Relaxed structures from a DFT study of interstitial H next to interstitial H in ZnTe (F-43m)

They can include metastable forms and reference structures, such as a clean host or a free molecule. Learned potentials proposed many of the starting structures, and made any amorphous part.

A periodic cell (H2Te128Zn128), relaxed in HSE06:
258
Lattice="-12.2924 12.2924 12.2924 12.2924 -12.2924 12.2924 12.2924 12.2924 -12.2924" pbc="T T T"
Te 13.824 7.682 -7.684
Te 10.755 10.756 -7.708
Te 7.687 13.83 -7.684
Zn 9.205 9.191 -6.175
Te 4.608 7.681 -4.61
Te 10.756 7.658 -4.61
Te 7.665 10.756 -4.61
H 10.382 10.756 -4.61
H 11.129 10.756 -4.61
Te 4.608 13.831 -4.61
Zn 12.293 3.071 -3.072
Zn 3.072 6.145 -3.073
Zn 9.219 6.135 -3.073
Zn 15.371 6.138 -3.075
Zn 6.142 9.214 -3.068
Zn 3.074 12.293 -3.073
Zn 6.14 15.373 -3.075
Zn 12.306 9.191 -3.044
Zn 9.205 12.321 -3.045
Te 1.537 1.538 -1.538
Te 7.683 1.536 -1.537
Te 13.829 1.535 -1.536
Te 19.976 1.536 -1.537
Te 4.611 4.61 -1.537
Te 10.756 4.605 -1.533
Te 16.905 4.606 -1.535
Te 1.537 7.684 -1.538
Te 7.687 7.682 -1.536
Te 13.844 7.666 -1.52
Te 4.608 10.756 -1.534
Te 10.756 10.756 -1.512
Te 1.537 13.829 -1.537
Te 7.667 13.846 -1.52
Te 4.606 16.906 -1.535
Te 1.535 19.976 -1.537
Zn 0 0.001 -0.002
Zn 12.292 0 0
Zn 3.074 3.074 -0.002
Zn 9.219 3.07 0.003
Zn 15.366 3.071 0.001
Zn 6.148 6.148 -0.001
Zn 12.29 6.138 0.008
Zn 3.072 9.219 0.001
Zn 9.219 9.219 0.011
Zn 0 12.291 -0.002
Zn 6.14 12.291 0.008
Zn 3.072 15.366 0
Te 7.683 -1.536 1.536
Te 13.828 -1.537 1.536
Te 4.613 1.538 1.532
Te 10.756 1.535 1.538
Te 16.903 1.536 1.537
Te 1.538 4.615 1.532
Te 7.683 4.61 1.537
Te 13.83 4.605 1.541
Te 4.61 7.683 1.536
Te 10.756 7.679 1.542
Te 1.536 10.756 1.536
Te 7.679 10.756 1.542
Te 4.606 13.83 1.54
Te 1.536 16.902 1.536
Zn 6.146 -3.073 3.072
Zn 12.292 -3.072 3.074
Zn 3.079 -0.002 3.065
Zn 9.218 -0.001 3.074
Zn 15.364 0 3.072
Zn 21.511 0.001 3.062
Zn -0.002 3.082 3.065
Zn 6.147 3.074 3.073
Zn 12.292 3.07 3.076
Zn 18.441 3.072 3.074
Zn 3.073 6.148 3.072
Zn 9.219 6.143 3.076
Zn 15.366 6.145 3.075
Zn -0.001 9.22 3.072
Zn 6.144 9.219 3.076
Zn 12.293 9.218 3.075
Zn -3.073 12.292 3.072
Zn 3.071 12.292 3.075
Zn 9.218 12.294 3.075
Zn 0 15.362 3.07
Zn 6.145 15.366 3.075
Zn 3.07 18.44 3.074
Zn 0 21.511 3.062
Te 7.681 -4.608 4.611
Te 13.829 -4.609 4.61
Te 4.61 -1.536 4.607
Te 10.755 -1.536 4.611
Te 16.901 -1.536 4.607
Te 7.682 1.536 4.61
Te 13.829 1.535 4.611
Te 1.551 1.553 4.593
Te -1.536 4.615 4.605
Te 4.613 4.614 4.608
Te 10.756 4.608 4.612
Te 16.903 4.609 4.61
Te -4.609 7.683 4.61
Te 1.537 7.684 4.608
Te 7.683 7.683 4.61
Te 13.829 7.682 4.611
Te -1.537 10.756 4.609
Te 4.608 10.756 4.611
Te 10.755 10.756 4.609
Te -4.611 13.828 4.608
Te 1.535 13.828 4.61
Te 7.682 13.83 4.611
Te -1.538 16.897 4.605
Te 4.608 16.903 4.61
Zn 6.146 -6.147 6.146
Zn 12.292 -6.145 6.147
Zn 3.076 -3.078 6.141
Zn 9.218 -3.072 6.147
Zn 15.366 -3.073 6.146
Zn 0.014 0.029 6.117
Zn 6.145 0 6.146
Zn 12.293 -0.001 6.147
Zn 18.434 0.005 6.141
Zn -3.074 3.084 6.145
Zn 3.079 3.081 6.148
Zn 9.218 3.072 6.147
Zn 15.364 3.075 6.146
Zn 0.001 6.148 6.145
Zn 6.148 6.148 6.147
Zn 12.292 6.146 6.147
Zn -3.073 9.219 6.146
Zn 3.072 9.22 6.147
Zn 9.22 9.22 6.146
Zn -6.146 12.292 6.147
Zn -0.001 12.292 6.146
Zn 6.146 12.292 6.146
Zn -3.074 15.364 6.145
Zn 3.075 15.363 6.145
Zn 0 18.428 6.145
Te 7.683 -7.683 7.683
Te 13.828 -7.683 7.682
Te 4.61 -4.612 7.682
Te 10.755 -4.608 7.683
Te 1.554 -1.536 7.682
Te 7.681 -1.536 7.683
Te 13.83 -1.537 7.683
Te 4.61 1.539 7.683
Te 10.755 1.535 7.683
Te -1.537 1.562 7.682
Te -4.613 4.615 7.683
Te 1.54 4.615 7.682
Te 7.683 4.61 7.682
Te 13.828 4.61 7.683
Te -7.684 7.684 7.683
Te -1.537 7.683 7.683
Te 4.61 7.684 7.682
Te 10.755 7.683 7.683
Te -4.609 10.756 7.683
Te 1.535 10.756 7.683
Te 7.683 10.756 7.683
Te -7.684 13.827 7.682
Te -1.537 13.829 7.683
Te 4.61 13.827 7.683
Te -4.613 16.897 7.682
Te 1.539 16.897 7.683
Zn 12.292 -9.219 9.219
Zn 9.218 -6.145 9.218
Zn 6.145 -3.073 9.219
Zn 12.292 -3.072 9.218
Zn 3.076 0.005 9.224
Zn 9.218 -0.001 9.218
Zn 0 3.084 9.22
Zn 6.146 3.075 9.219
Zn 12.292 3.072 9.218
Zn -3.074 6.148 9.22
Zn 3.075 6.149 9.22
Zn 9.219 6.146 9.219
Zn 15.363 6.148 9.218
Zn -6.146 9.22 9.218
Zn -0.001 9.219 9.219
Zn 6.146 9.22 9.219
Zn 12.291 9.22 9.219
Zn -9.22 12.292 9.219
Zn -3.073 12.292 9.219
Zn 3.072 12.292 9.218
Zn 9.22 12.292 9.219
Zn -6.149 15.363 9.22
Zn 6.148 15.363 9.218
Te 10.756 -7.681 10.754
Te 7.682 -4.609 10.755
Te 4.61 -1.536 10.758
Te 10.755 -1.536 10.754
Te 1.532 1.538 10.757
Te 7.681 1.535 10.754
Te -1.538 4.615 10.76
Te 4.608 4.609 10.755
Te 10.755 4.608 10.754
Te -4.611 7.684 10.757
Te 1.535 7.683 10.755
Te 7.682 7.682 10.754
Te -7.682 10.756 10.754
Te -1.537 10.756 10.756
Te 4.608 10.756 10.754
Te 10.755 10.756 10.756
Zn 9.219 -9.216 12.289
Zn 6.147 -6.146 12.293
Zn 12.292 -6.143 12.289
Zn 3.079 -3.071 12.3
Zn 9.218 -3.072 12.291
Zn 0 0.001 12.303
Zn 6.146 0 12.294
Zn -3.072 3.081 12.3
Zn 3.07 3.072 12.291
Zn 9.219 3.07 12.289
Zn -6.147 6.148 12.293
Zn 0 6.149 12.295
Zn 6.145 6.145 12.29
Zn 12.292 6.143 12.289
Zn -9.218 9.219 12.289
Zn -3.073 9.22 12.293
Zn 3.071 9.22 12.29
Zn 9.218 9.218 12.29
Zn -6.145 12.292 12.29
Zn 6.144 12.293 12.289
Te 10.756 -10.752 13.823
Te 7.683 -7.682 13.828
Te 4.613 -4.611 13.833
Te 10.756 -4.607 13.827
Te 1.54 -1.537 13.834
Te 7.683 -1.537 13.829
Te -1.538 1.541 13.834
Te 4.608 1.536 13.828
Te 10.755 1.534 13.827
Te -4.612 4.614 13.833
Te 1.536 4.61 13.829
Te 7.681 4.605 13.824
Te -7.684 7.683 13.829
Te -1.537 7.685 13.831
Te 4.606 7.681 13.825
Te 10.755 7.679 13.824
Te -10.753 10.756 13.824
Te 7.679 10.756 13.823
Zn 9.219 -6.143 15.362
Zn 6.148 -3.072 15.367
Zn 3.075 0.001 15.368
Zn 0 3.076 15.368
Zn 6.145 3.071 15.364
Zn -3.073 6.149 15.368
Zn 3.072 6.146 15.365
Zn 9.221 6.138 15.357
Zn 6.14 9.221 15.357
Te 4.61 -1.537 16.903
Te 1.535 1.536 16.902
Te -1.537 4.612 16.904
Te 4.606 4.606 16.9
Te 7.667 7.666 16.885
Zn 6.144 -6.143 18.438
Zn 3.072 -3.072 18.439
Zn -0.001 0 18.438
Zn -3.073 3.074 18.439
Zn 3.071 3.071 18.439
Zn 6.14 6.138 18.44
Te 1.535 -1.536 19.975
Te -1.537 1.537 19.975

A periodic cell (H2Te128Zn128), relaxed in DD-r2SCAN (12.7% exact exchange):
258
Lattice="-12.2225 12.2225 12.2225 12.2225 -12.2225 12.2225 12.2225 12.2225 -12.2225" pbc="T T T"
Te 10.694 10.695 -7.666
Te 13.745 7.638 -7.64
Te 7.643 13.751 -7.64
Zn 9.153 9.14 -6.138
Te 4.581 7.636 -4.583
Te 10.694 7.612 -4.583
Te 7.617 10.695 -4.583
H 10.323 10.695 -4.584
H 11.065 10.695 -4.583
Te 4.581 13.753 -4.583
Zn 6.108 3.053 -3.055
Zn 12.223 3.054 -3.054
Zn 3.054 6.11 -3.055
Zn 9.165 6.099 -3.054
Zn 15.283 6.104 -3.057
Zn 3.056 12.223 -3.055
Zn 6.105 15.286 -3.057
Zn 12.236 9.14 -3.029
Zn 6.105 9.161 -3.049
Zn 9.153 12.25 -3.028
Te 1.528 1.529 -1.529
Te 7.639 1.527 -1.528
Te 13.75 1.526 -1.527
Te 19.862 1.527 -1.528
Te 4.584 4.584 -1.528
Te 10.695 4.578 -1.523
Te 16.809 4.58 -1.526
Te 1.528 7.641 -1.529
Te 7.643 7.638 -1.527
Te 13.764 7.623 -1.512
Te 4.581 10.695 -1.525
Te 10.694 10.695 -1.5
Te 1.528 13.75 -1.528
Te 7.624 13.766 -1.512
Te 4.579 16.81 -1.526
Te 1.526 19.862 -1.528
Zn 0 0.001 -0.002
Zn 12.221 -0.001 0
Zn 18.331 0.001 -0.003
Zn 3.056 3.057 -0.002
Zn 9.166 3.052 0.003
Zn 15.278 3.054 0.001
Zn 6.113 6.112 -0.001
Zn 12.22 6.103 0.008
Zn 3.054 9.167 0.002
Zn 9.165 9.166 0.012
Zn 0 12.221 -0.001
Zn 6.105 12.221 0.008
Zn 3.054 15.278 0.001
Te 7.639 -1.528 1.528
Te 13.749 -1.528 1.528
Te 4.586 1.529 1.524
Te 10.694 1.526 1.53
Te 16.806 1.528 1.529
Te 1.529 4.588 1.523
Te 7.639 4.583 1.528
Te 13.751 4.579 1.533
Te 4.584 7.639 1.527
Te 10.695 7.635 1.533
Te 1.527 10.695 1.528
Te 7.635 10.695 1.533
Te 4.579 13.752 1.532
Te 1.527 16.806 1.528
Zn 3.061 -0.001 3.048
Zn 21.388 0.002 3.044
Zn -0.002 3.064 3.048
Zn 0 21.388 3.044
Zn 6.112 -3.056 3.054
Zn 12.222 -3.055 3.057
Zn 9.166 -0.001 3.057
Zn 15.277 0 3.054
Zn 6.112 3.056 3.055
Zn 12.222 3.053 3.059
Zn 18.336 3.055 3.057
Zn 3.056 6.113 3.055
Zn 9.166 6.108 3.059
Zn 15.278 6.11 3.057
Zn -0.001 9.167 3.056
Zn 6.108 9.166 3.059
Zn 12.223 9.166 3.058
Zn -3.056 12.222 3.056
Zn 3.053 12.222 3.058
Zn 9.165 12.224 3.058
Zn 0 15.275 3.053
Zn 6.11 15.279 3.058
Zn 3.053 18.335 3.057
Te 7.638 -4.582 4.585
Te 13.75 -4.583 4.584
Te 4.585 -1.528 4.581
Te 10.694 -1.528 4.585
Te 16.804 -1.528 4.581
Te 1.542 1.544 4.568
Te 7.638 1.528 4.584
Te 13.75 1.527 4.585
Te -1.528 4.589 4.579
Te 4.586 4.587 4.582
Te 10.694 4.581 4.586
Te 16.806 4.583 4.584
Te -4.583 7.64 4.584
Te 1.528 7.64 4.583
Te 7.639 7.64 4.584
Te 13.75 7.638 4.585
Te -1.528 10.695 4.584
Te 4.582 10.695 4.585
Te 10.694 10.695 4.583
Te -4.585 13.749 4.583
Te 1.526 13.75 4.584
Te 7.638 13.751 4.585
Te -1.529 16.8 4.579
Te 4.582 16.807 4.584
Zn 6.112 -6.113 6.111
Zn 12.222 -6.11 6.113
Zn 3.061 -3.062 6.105
Zn 9.166 -3.055 6.112
Zn 15.278 -3.056 6.111
Zn 0.013 0.027 6.084
Zn 6.11 0 6.111
Zn 12.222 -0.001 6.112
Zn 18.327 0.006 6.105
Zn -3.057 3.068 6.11
Zn 3.061 3.063 6.113
Zn 9.166 3.054 6.112
Zn 15.276 3.058 6.111
Zn 0 6.113 6.11
Zn 6.113 6.113 6.112
Zn 12.221 6.111 6.112
Zn -3.055 9.167 6.112
Zn 3.054 9.167 6.112
Zn 9.167 9.167 6.111
Zn -6.111 12.222 6.112
Zn -0.001 12.222 6.112
Zn 6.111 12.222 6.112
Zn -3.057 15.276 6.11
Zn 3.058 15.275 6.111
Zn 0.001 18.322 6.11
Te 7.639 -7.639 7.639
Te 13.749 -7.639 7.639
Te 4.584 -4.586 7.639
Te 10.694 -4.582 7.639
Te 1.549 -1.528 7.639
Te 7.637 -1.528 7.639
Te 13.751 -1.528 7.639
Te 4.585 1.531 7.639
Te 10.694 1.527 7.639
Te -1.528 1.555 7.639
Te -4.588 4.589 7.64
Te 1.531 4.589 7.639
Te 7.639 4.584 7.639
Te 13.749 4.584 7.639
Te -7.641 7.641 7.64
Te -1.528 7.639 7.639
Te 4.584 7.641 7.639
Te 10.694 7.639 7.639
Te -4.583 10.695 7.639
Te 1.526 10.695 7.639
Te 7.64 10.695 7.639
Te -7.641 13.749 7.639
Te 4.584 13.749 7.64
Te -1.528 13.75 7.639
Te -4.588 16.801 7.639
Te 1.531 16.8 7.64
Zn 12.221 -9.167 9.167
Zn 9.166 -6.11 9.166
Zn 6.11 -3.056 9.167
Zn 12.223 -3.055 9.166
Zn 3.061 0.006 9.173
Zn 9.166 -0.001 9.166
Zn 0.001 3.068 9.168
Zn 6.112 3.058 9.167
Zn 12.222 3.054 9.166
Zn -3.057 6.113 9.168
Zn 3.058 6.114 9.168
Zn 9.167 6.111 9.167
Zn 15.276 6.113 9.166
Zn -6.111 9.167 9.166
Zn -0.001 9.167 9.167
Zn 6.112 9.168 9.167
Zn 12.221 9.167 9.167
Zn -9.168 12.222 9.167
Zn -3.055 12.222 9.167
Zn 3.054 12.222 9.166
Zn 9.167 12.222 9.167
Zn 6.113 15.276 9.166
Te 10.694 -7.637 10.693
Te 7.638 -4.583 10.695
Te 4.585 -1.528 10.698
Te 10.694 -1.528 10.693
Te 1.523 1.529 10.696
Te 7.638 1.527 10.694
Te -1.529 4.589 10.699
Te 4.582 4.583 10.695
Te 10.694 4.581 10.693
Te -4.585 7.64 10.696
Te 1.526 7.64 10.694
Te 7.638 7.638 10.694
Te -7.638 10.695 10.693
Te -1.528 10.695 10.695
Te 4.582 10.694 10.693
Te 10.694 10.695 10.695
Zn 9.166 -9.164 12.219
Zn 6.112 -6.112 12.223
Zn 12.222 -6.108 12.22
Zn 3.061 -3.054 12.23
Zn 9.166 -3.054 12.221
Zn 0 0.002 12.235
Zn 6.112 0 12.225
Zn -3.055 3.064 12.231
Zn 3.053 3.055 12.222
Zn 9.167 3.053 12.22
Zn -6.113 6.113 12.224
Zn 0 6.114 12.226
Zn 6.11 6.11 12.221
Zn 12.222 6.108 12.22
Zn -9.165 9.166 12.22
Zn -3.056 9.167 12.223
Zn 3.053 9.168 12.221
Zn 9.165 9.166 12.221
Zn -6.11 12.222 12.221
Te 10.695 -10.69 13.745
Te 10.694 -4.581 13.748
Te 10.694 1.526 13.748
Te 7.637 4.579 13.746
Te 4.579 7.638 13.747
Te 10.693 7.635 13.745
Te -10.692 10.695 13.745
Te 7.635 10.694 13.745
Te 7.639 -7.639 13.75
Te 4.586 -4.585 13.754
Te 1.531 -1.528 13.756
Te 7.639 -1.528 13.751
Te -1.529 1.532 13.756
Te 4.582 1.528 13.75
Te -4.586 4.588 13.755
Te 1.527 4.584 13.751
Te -7.641 7.639 13.751
Te -1.529 7.641 13.753
Zn 9.166 -6.108 15.275
Zn 6.113 -3.055 15.28
Zn 3.058 0.001 15.281
Zn 0 3.059 15.282
Zn 6.11 3.054 15.277
Zn -3.056 6.114 15.281
Zn 3.054 6.111 15.278
Zn 9.168 6.103 15.271
Zn 6.105 9.168 15.271
Te 4.584 -1.528 16.808
Te 1.526 1.527 16.807
Te -1.529 4.586 16.808
Te 4.579 4.58 16.805
Te 7.624 7.623 16.79
Zn 6.108 -6.108 18.333
Zn 3.054 -3.055 18.334
Zn -0.001 0 18.334
Zn -3.056 3.056 18.335
Zn 3.053 3.054 18.335
Zn 6.105 6.104 18.335
Te 1.526 -1.528 19.862
Te -1.528 1.528 19.862

A periodic cell (H2Te128Zn128), relaxed in r2SCAN:
258
Lattice="-12.2279 12.2279 12.2279 12.2279 -12.2279 12.2279 12.2279 12.2279 -12.2279" pbc="T T T"
Te 10.699 10.7 -7.671
Te 13.751 7.642 -7.643
Te 7.646 13.758 -7.643
Zn 9.156 9.144 -6.141
Te 4.583 7.639 -4.585
Te 10.699 7.614 -4.585
Te 7.619 10.7 -4.585
H 10.327 10.7 -4.586
H 11.071 10.699 -4.585
Te 4.583 13.759 -4.585
Zn 12.228 3.055 -3.056
Zn 3.055 6.112 -3.057
Zn 9.17 6.102 -3.055
Zn 15.29 6.106 -3.058
Zn 6.107 9.164 -3.05
Zn 3.057 12.228 -3.057
Zn 6.108 15.293 -3.058
Zn 12.241 9.144 -3.03
Zn 9.156 12.255 -3.03
Te 1.529 1.53 -1.53
Te 7.643 1.528 -1.529
Te 13.756 1.527 -1.527
Te 19.871 1.528 -1.529
Te 4.586 4.586 -1.529
Te 10.7 4.58 -1.524
Te 16.816 4.581 -1.527
Te 1.529 7.644 -1.53
Te 7.647 7.641 -1.527
Te 13.771 7.626 -1.512
Te 4.583 10.7 -1.525
Te 10.699 10.7 -1.5
Te 1.528 13.756 -1.529
Te 7.627 13.773 -1.512
Te 4.581 16.817 -1.527
Te 1.527 19.871 -1.529
Zn 0 0.001 -0.002
Zn 12.227 -0.001 0
Zn 3.057 3.058 -0.002
Zn 9.17 3.054 0.003
Zn 15.285 3.055 0.001
Zn 6.116 6.115 -0.001
Zn 12.226 6.106 0.008
Zn 3.055 9.171 0.002
Zn 9.169 9.169 0.012
Zn 0 12.227 -0.001
Zn 6.108 12.227 0.008
Zn 3.056 15.285 0.001
Te 7.642 -1.528 1.528
Te 13.755 -1.529 1.528
Te 4.588 1.53 1.525
Te 10.699 1.526 1.531
Te 16.814 1.528 1.529
Te 1.529 4.59 1.524
Te 7.642 4.585 1.529
Te 13.757 4.581 1.533
Te 4.586 7.643 1.528
Te 10.7 7.638 1.534
Te 1.527 10.7 1.529
Te 7.638 10.7 1.534
Te 4.581 13.758 1.533
Te 1.527 16.813 1.528
Zn 3.062 -0.001 3.049
Zn 21.397 0.002 3.045
Zn -0.002 3.065 3.049
Zn 0 21.397 3.045
Zn 6.114 -3.057 3.055
Zn 12.228 -3.056 3.059
Zn 9.17 -0.001 3.059
Zn 15.283 0 3.055
Zn 6.114 3.057 3.057
Zn 12.227 3.054 3.06
Zn 18.344 3.056 3.058
Zn 3.057 6.116 3.056
Zn 9.17 6.111 3.06
Zn 15.285 6.113 3.059
Zn -0.001 9.171 3.057
Zn 6.111 9.17 3.06
Zn 12.228 9.17 3.059
Zn -3.057 12.227 3.057
Zn 3.055 12.227 3.059
Zn 9.17 12.229 3.059
Zn 0 15.282 3.054
Zn 6.113 15.286 3.059
Zn 3.054 18.343 3.058
Te 7.641 -4.584 4.587
Te 13.756 -4.585 4.586
Te 4.587 -1.528 4.583
Te 10.699 -1.528 4.587
Te 16.811 -1.529 4.583
Te 1.543 1.545 4.57
Te 7.641 1.528 4.586
Te 13.757 1.527 4.587
Te -1.528 4.591 4.581
Te 4.588 4.59 4.584
Te 10.699 4.583 4.588
Te 16.814 4.585 4.586
Te -4.585 7.643 4.586
Te 1.529 7.644 4.585
Te 7.643 7.643 4.586
Te 13.757 7.641 4.587
Te -1.529 10.699 4.586
Te 4.584 10.7 4.587
Te 10.699 10.699 4.585
Te -4.587 13.755 4.585
Te 1.527 13.756 4.586
Te 7.641 13.757 4.587
Te -1.53 16.808 4.581
Te 4.584 16.814 4.586
Zn 6.114 -6.116 6.114
Zn 12.228 -6.112 6.115
Zn 3.063 -3.063 6.108
Zn 9.17 -3.056 6.115
Zn 15.285 -3.057 6.114
Zn 0.013 0.027 6.087
Zn 6.112 0 6.114
Zn 12.228 -0.001 6.115
Zn 18.335 0.007 6.108
Zn -3.059 3.07 6.113
Zn 3.062 3.065 6.115
Zn 9.17 3.056 6.115
Zn 15.283 3.059 6.114
Zn 0 6.116 6.113
Zn 6.115 6.116 6.115
Zn 12.227 6.114 6.115
Zn -3.057 9.171 6.114
Zn 3.056 9.171 6.115
Zn 9.171 9.171 6.114
Zn -6.114 12.227 6.115
Zn -0.001 12.228 6.114
Zn 6.114 12.227 6.115
Zn -3.058 15.283 6.113
Zn 3.059 15.282 6.114
Zn 0.001 18.329 6.113
Te 7.642 -7.643 7.643
Te 13.755 -7.643 7.642
Te 4.586 -4.588 7.643
Te 10.699 -4.584 7.643
Te 1.551 -1.528 7.643
Te 7.64 -1.528 7.643
Te 13.757 -1.528 7.643
Te 4.586 1.532 7.643
Te 10.699 1.527 7.643
Te -1.529 1.557 7.643
Te -4.59 4.591 7.643
Te 1.532 4.591 7.642
Te 7.643 4.586 7.643
Te 13.755 4.586 7.643
Te -7.644 7.644 7.643
Te -1.529 7.642 7.643
Te 4.586 7.644 7.642
Te 10.699 7.643 7.643
Te -4.585 10.699 7.643
Te 1.527 10.699 7.643
Te 7.643 10.699 7.643
Te -7.644 13.755 7.642
Te -1.529 13.757 7.643
Te 4.586 13.755 7.643
Te -4.59 16.808 7.642
Te 1.532 16.808 7.643
Zn 12.227 -9.171 9.17
Zn 9.17 -6.112 9.17
Zn 6.112 -3.057 9.171
Zn 12.228 -3.056 9.17
Zn 3.062 0.007 9.178
Zn 9.17 -0.001 9.17
Zn 0 3.07 9.173
Zn 6.114 3.059 9.171
Zn 12.228 3.056 9.17
Zn -3.059 6.116 9.172
Zn 3.059 6.117 9.172
Zn 9.171 6.114 9.171
Zn 15.282 6.116 9.171
Zn -6.114 9.171 9.17
Zn -0.001 9.171 9.171
Zn 6.114 9.172 9.171
Zn 12.227 9.171 9.171
Zn -9.172 12.227 9.171
Zn -3.057 12.228 9.171
Zn 3.056 12.227 9.17
Zn 9.171 12.228 9.171
Zn -6.117 15.282 9.172
Zn 6.115 15.283 9.17
Te 10.699 -7.64 10.697
Te 7.641 -4.585 10.699
Te 4.587 -1.528 10.703
Te 10.699 -1.528 10.698
Te 1.523 1.53 10.701
Te 7.641 1.527 10.698
Te -1.53 4.591 10.704
Te 4.584 4.585 10.7
Te 10.699 4.583 10.697
Te -4.587 7.644 10.701
Te 1.527 7.643 10.699
Te 7.641 7.641 10.698
Te -7.642 10.7 10.698
Te -1.529 10.699 10.7
Te 4.584 10.699 10.698
Te 10.699 10.699 10.7
Zn 9.17 -9.168 12.225
Zn 6.114 -6.114 12.228
Zn 12.227 -6.111 12.225
Zn 3.062 -3.056 12.236
Zn 9.17 -3.056 12.227
Zn 0 0.002 12.241
Zn 6.114 0 12.23
Zn -3.056 3.065 12.236
Zn 3.054 3.056 12.227
Zn 9.171 3.054 12.225
Zn -6.115 6.116 12.229
Zn 0 6.117 12.231
Zn 6.113 6.113 12.226
Zn 12.228 6.111 12.225
Zn -9.169 9.171 12.225
Zn -3.057 9.172 12.228
Zn 3.054 9.172 12.226
Zn 9.169 9.17 12.226
Zn -6.113 12.227 12.226
Zn 6.111 12.228 12.225
Te 10.7 -10.695 13.751
Te 7.642 -7.642 13.756
Te 4.588 -4.587 13.76
Te 10.699 -4.583 13.754
Te 1.532 -1.529 13.762
Te 7.642 -1.529 13.757
Te -1.53 1.533 13.762
Te 4.584 1.528 13.756
Te 10.699 1.526 13.754
Te -4.588 4.59 13.761
Te 1.527 4.586 13.757
Te 7.64 4.581 13.752
Te -7.644 7.643 13.757
Te -1.529 7.645 13.759
Te 4.581 7.641 13.753
Te 10.698 7.638 13.751
Te -10.696 10.7 13.751
Te 7.638 10.699 13.751
Zn 9.17 -6.111 15.282
Zn 6.115 -3.056 15.287
Zn 3.059 0.001 15.288
Zn 0 3.06 15.288
Zn 6.113 3.055 15.284
Zn -3.057 6.117 15.288
Zn 3.055 6.114 15.285
Zn 9.172 6.106 15.277
Zn 6.108 9.172 15.278
Te 4.586 -1.529 16.815
Te 1.527 1.528 16.814
Te -1.529 4.588 16.816
Te 4.581 4.582 16.812
Te 7.627 7.626 16.798
Zn 6.111 -6.111 18.342
Zn 3.056 -3.056 18.343
Zn -0.001 0 18.342
Zn -3.057 3.057 18.343
Zn 3.054 3.055 18.343
Zn 6.108 6.106 18.343
Te 1.527 -1.528 19.871
Te -1.529 1.528 19.871
